Relaxed surfaces of Ba2VN3 (Cmce)

Miller indices refer to the conventional cell with roughly a = 5.9 Å, b = 11.7 Å, c = 12.9 Å. A slab's termination, or an adsorbate's site, needn't be the most stable one. Unless it was free, the lattice is the bulk crystal's, which may come from another functional.

A (010) slab with H added as an adsorbate (Ba32HN48V16, net moment 0.5 μB), relaxed in r2SCAN with the first 48 atoms held:
97
Lattice="11.7702 0 0 0 12.9974 0 0 0 26.0857" pbc="T T F"
Ba 2.943 8.291 6.802
Ba 8.828 8.291 6.802
Ba 0 11.205 6.802
Ba 5.885 11.205 6.802
N 0 8.245 7.074
N 5.885 8.245 7.074
N 2.943 11.251 7.074
N 8.828 11.251 7.074
Ba 2.943 1.011 7.556
Ba 8.828 1.011 7.556
Ba 0 5.487 7.556
Ba 5.885 5.487 7.556
N 0 0.69 7.979
N 5.885 0.69 7.979
N 2.943 5.809 7.979
N 8.828 5.809 7.979
N 1.471 3.249 8.642
N 4.414 3.249 8.642
N 7.356 3.249 8.642
N 10.299 3.249 8.642
V 0 8.661 8.787
V 5.885 8.661 8.787
V 2.943 10.835 8.787
V 8.828 10.835 8.787
V 0 2.164 8.954
V 5.885 2.164 8.954
V 2.943 4.335 8.954
V 8.828 4.335 8.954
N 1.471 9.748 9.132
N 4.414 9.748 9.132
N 7.356 9.748 9.132
N 10.299 9.748 9.132
N 0 7.202 9.788
N 5.885 7.202 9.788
N 2.943 12.294 9.788
N 8.828 12.294 9.788
Ba 2.943 7.51 10.201
Ba 8.828 7.51 10.201
Ba 0 11.987 10.201
Ba 5.885 11.987 10.201
N 0 1.73 10.69
N 5.885 1.73 10.69
N 2.943 4.768 10.69
N 8.828 4.768 10.69
Ba 2.943 1.9 11.108
Ba 8.828 1.9 11.108
Ba 0 4.599 11.108
Ba 5.885 4.599 11.108
Ba 2.942 11.15 12.448
Ba 5.914 8.39 12.47
Ba 11.741 8.39 12.47
Ba 8.828 11.111 12.457
N 8.828 8.239 12.887
N 0.015 11.247 12.905
N 5.869 11.247 12.905
N 2.943 8.231 12.966
Ba 5.891 1.006 13.375
Ba 11.764 1.006 13.375
Ba 2.943 5.451 13.406
Ba 8.828 5.476 13.379
N 2.943 0.673 13.764
N 8.828 0.679 13.779
N 0.01 5.801 13.799
N 5.876 5.801 13.799
N 1.476 3.234 14.394
N 4.409 3.235 14.394
N 7.358 3.234 14.387
N 10.297 3.234 14.386
V 2.943 8.715 14.635
V 8.828 8.664 14.623
V 5.89 10.83 14.634
V 11.766 10.83 14.634
V 2.943 2.146 14.749
V 8.828 2.153 14.757
V 5.887 4.311 14.763
V 11.768 4.311 14.763
N 7.352 9.739 14.946
N 10.303 9.739 14.946
N 1.5 9.754 14.964
N 4.385 9.754 14.965
N 8.828 7.187 15.59
N 5.901 12.3 15.597
N 11.754 12.3 15.597
N 2.943 7.136 15.719
Ba 8.828 11.987 16.044
Ba 5.967 7.442 16.05
Ba 11.689 7.442 16.051
Ba 2.942 12.006 16.051
N 2.943 1.75 16.462
N 8.828 1.763 16.477
N 5.909 4.694 16.474
N 11.746 4.694 16.474
H 2.943 7.527 16.677
Ba 5.904 1.786 16.826
Ba 11.751 1.786 16.826
Ba 8.828 4.636 16.825
Ba 2.944 4.525 16.909

A (010) slab with S added as an adsorbate (Ba32N48SV16), relaxed in r2SCAN with the first 48 atoms held:
97
Lattice="11.7702 0 0 0 12.9974 0 0 0 26.0857" pbc="T T F"
Ba 2.943 8.291 6.802
Ba 8.828 8.291 6.802
Ba 0 11.205 6.802
Ba 5.885 11.205 6.802
N 0 8.245 7.074
N 5.885 8.245 7.074
N 2.943 11.251 7.074
N 8.828 11.251 7.074
Ba 2.943 1.011 7.556
Ba 8.828 1.011 7.556
Ba 0 5.487 7.556
Ba 5.885 5.487 7.556
N 0 0.69 7.979
N 5.885 0.69 7.979
N 2.943 5.809 7.979
N 8.828 5.809 7.979
N 1.471 3.249 8.642
N 4.414 3.249 8.642
N 7.356 3.249 8.642
N 10.299 3.249 8.642
V 0 8.661 8.787
V 5.885 8.661 8.787
V 2.943 10.835 8.787
V 8.828 10.835 8.787
V 0 2.164 8.954
V 5.885 2.164 8.954
V 2.943 4.335 8.954
V 8.828 4.335 8.954
N 1.471 9.748 9.132
N 4.414 9.748 9.132
N 7.356 9.748 9.132
N 10.299 9.748 9.132
N 0 7.202 9.788
N 5.885 7.202 9.788
N 2.943 12.294 9.788
N 8.828 12.294 9.788
Ba 2.943 7.51 10.201
Ba 8.828 7.51 10.201
Ba 0 11.987 10.201
Ba 5.885 11.987 10.201
N 0 1.73 10.69
N 5.885 1.73 10.69
N 2.943 4.768 10.69
N 8.828 4.768 10.69
Ba 2.943 1.9 11.108
Ba 8.828 1.9 11.108
Ba 0 4.599 11.108
Ba 5.885 4.599 11.108
Ba 0.001 8.409 12.487
Ba 5.886 8.406 12.479
Ba 2.945 11.096 12.479
Ba 8.826 11.097 12.479
N 2.938 8.242 12.9
N 8.835 8.242 12.9
N 0.001 11.256 12.907
N 5.885 11.265 12.901
Ba 0 0.997 13.401
Ba 5.885 1.014 13.383
Ba 2.956 5.499 13.391
Ba 8.816 5.499 13.39
N 2.949 0.713 13.801
N 8.82 0.711 13.8
N 0.001 5.77 13.764
N 5.885 5.799 13.802
N 1.452 3.263 14.377
N 4.418 3.252 14.44
N 7.353 3.253 14.439
N 10.317 3.261 14.373
V 2.941 8.666 14.641
V 8.831 8.665 14.641
V 0.001 10.831 14.649
V 5.886 10.838 14.639
V 0 4.323 14.735
V 2.936 2.18 14.782
V 8.835 2.18 14.78
V 5.885 4.338 14.796
N 1.468 9.742 14.968
N 10.303 9.742 14.969
N 4.415 9.753 14.953
N 7.356 9.751 14.952
N 2.941 7.188 15.604
N 8.829 7.186 15.603
N 0.001 12.306 15.616
N 5.886 12.317 15.609
Ba 5.886 7.526 16.04
Ba 2.932 12.001 16.038
Ba 8.839 12.002 16.038
Ba 0.002 7.533 16.096
N 2.918 1.781 16.491
N 8.855 1.782 16.49
N 5.887 4.745 16.517
N 11.764 4.713 16.499
Ba 5.883 1.789 16.781
Ba -0.001 1.84 16.856
Ba 2.995 4.736 16.864
Ba 8.771 4.734 16.861
S 0.003 4.927 18.183

A (010) slab with S added as an adsorbate (Ba32N48SV16), relaxed in r2SCAN with the first 48 atoms held:
97
Lattice="11.7702 0 0 0 12.9974 0 0 0 26.0857" pbc="T T F"
Ba 2.943 8.291 6.802
Ba 8.828 8.291 6.802
Ba 0 11.205 6.802
Ba 5.885 11.205 6.802
N 0 8.245 7.074
N 5.885 8.245 7.074
N 2.943 11.251 7.074
N 8.828 11.251 7.074
Ba 2.943 1.011 7.556
Ba 8.828 1.011 7.556
Ba 0 5.487 7.556
Ba 5.885 5.487 7.556
N 0 0.69 7.979
N 5.885 0.69 7.979
N 2.943 5.809 7.979
N 8.828 5.809 7.979
N 1.471 3.249 8.642
N 4.414 3.249 8.642
N 7.356 3.249 8.642
N 10.299 3.249 8.642
V 0 8.661 8.787
V 5.885 8.661 8.787
V 2.943 10.835 8.787
V 8.828 10.835 8.787
V 0 2.164 8.954
V 5.885 2.164 8.954
V 2.943 4.335 8.954
V 8.828 4.335 8.954
N 1.471 9.748 9.132
N 4.414 9.748 9.132
N 7.356 9.748 9.132
N 10.299 9.748 9.132
N 0 7.202 9.788
N 5.885 7.202 9.788
N 2.943 12.294 9.788
N 8.828 12.294 9.788
Ba 2.943 7.51 10.201
Ba 8.828 7.51 10.201
Ba 0 11.987 10.201
Ba 5.885 11.987 10.201
N 0 1.73 10.69
N 5.885 1.73 10.69
N 2.943 4.768 10.69
N 8.828 4.768 10.69
Ba 2.943 1.9 11.108
Ba 8.828 1.9 11.108
Ba 0 4.599 11.108
Ba 5.885 4.599 11.108
Ba 5.912 8.379 12.508
Ba 11.742 8.379 12.508
Ba 8.827 11.101 12.468
Ba 2.942 11.159 12.479
N 2.941 8.195 12.943
N 8.827 8.22 12.894
N 5.904 11.277 12.883
N 11.75 11.276 12.883
Ba 5.887 1.015 13.377
Ba 11.766 1.015 13.377
Ba 2.94 5.438 13.41
Ba 8.826 5.483 13.39
N 2.941 0.678 13.778
N 8.825 0.689 13.782
N 0.027 5.785 13.792
N 5.856 5.786 13.793
N 7.356 3.239 14.402
N 10.296 3.238 14.396
N 1.471 3.219 14.455
N 4.411 3.219 14.452
V 2.941 8.713 14.603
V 8.827 8.659 14.632
V 5.898 10.841 14.61
V 11.756 10.841 14.61
V 2.941 2.128 14.801
V 8.826 2.157 14.768
V 5.884 4.317 14.784
V 11.766 4.316 14.783
N 7.353 9.747 14.936
N 10.301 9.746 14.936
N 1.495 9.771 14.881
N 4.389 9.77 14.881
N 8.826 7.193 15.605
N 5.897 12.302 15.59
N 11.756 12.302 15.59
N 2.938 7.161 15.696
Ba 8.827 11.987 16.032
Ba 0.002 7.483 16.105
Ba 5.879 7.484 16.105
Ba 2.942 11.935 16.082
N 2.944 1.696 16.51
N 8.83 1.757 16.487
N 5.928 4.705 16.496
N 11.718 4.704 16.495
Ba 5.884 1.779 16.786
Ba 11.766 1.779 16.787
Ba 8.825 4.677 16.796
Ba 2.94 4.639 16.885
S 2.937 7.641 17.407
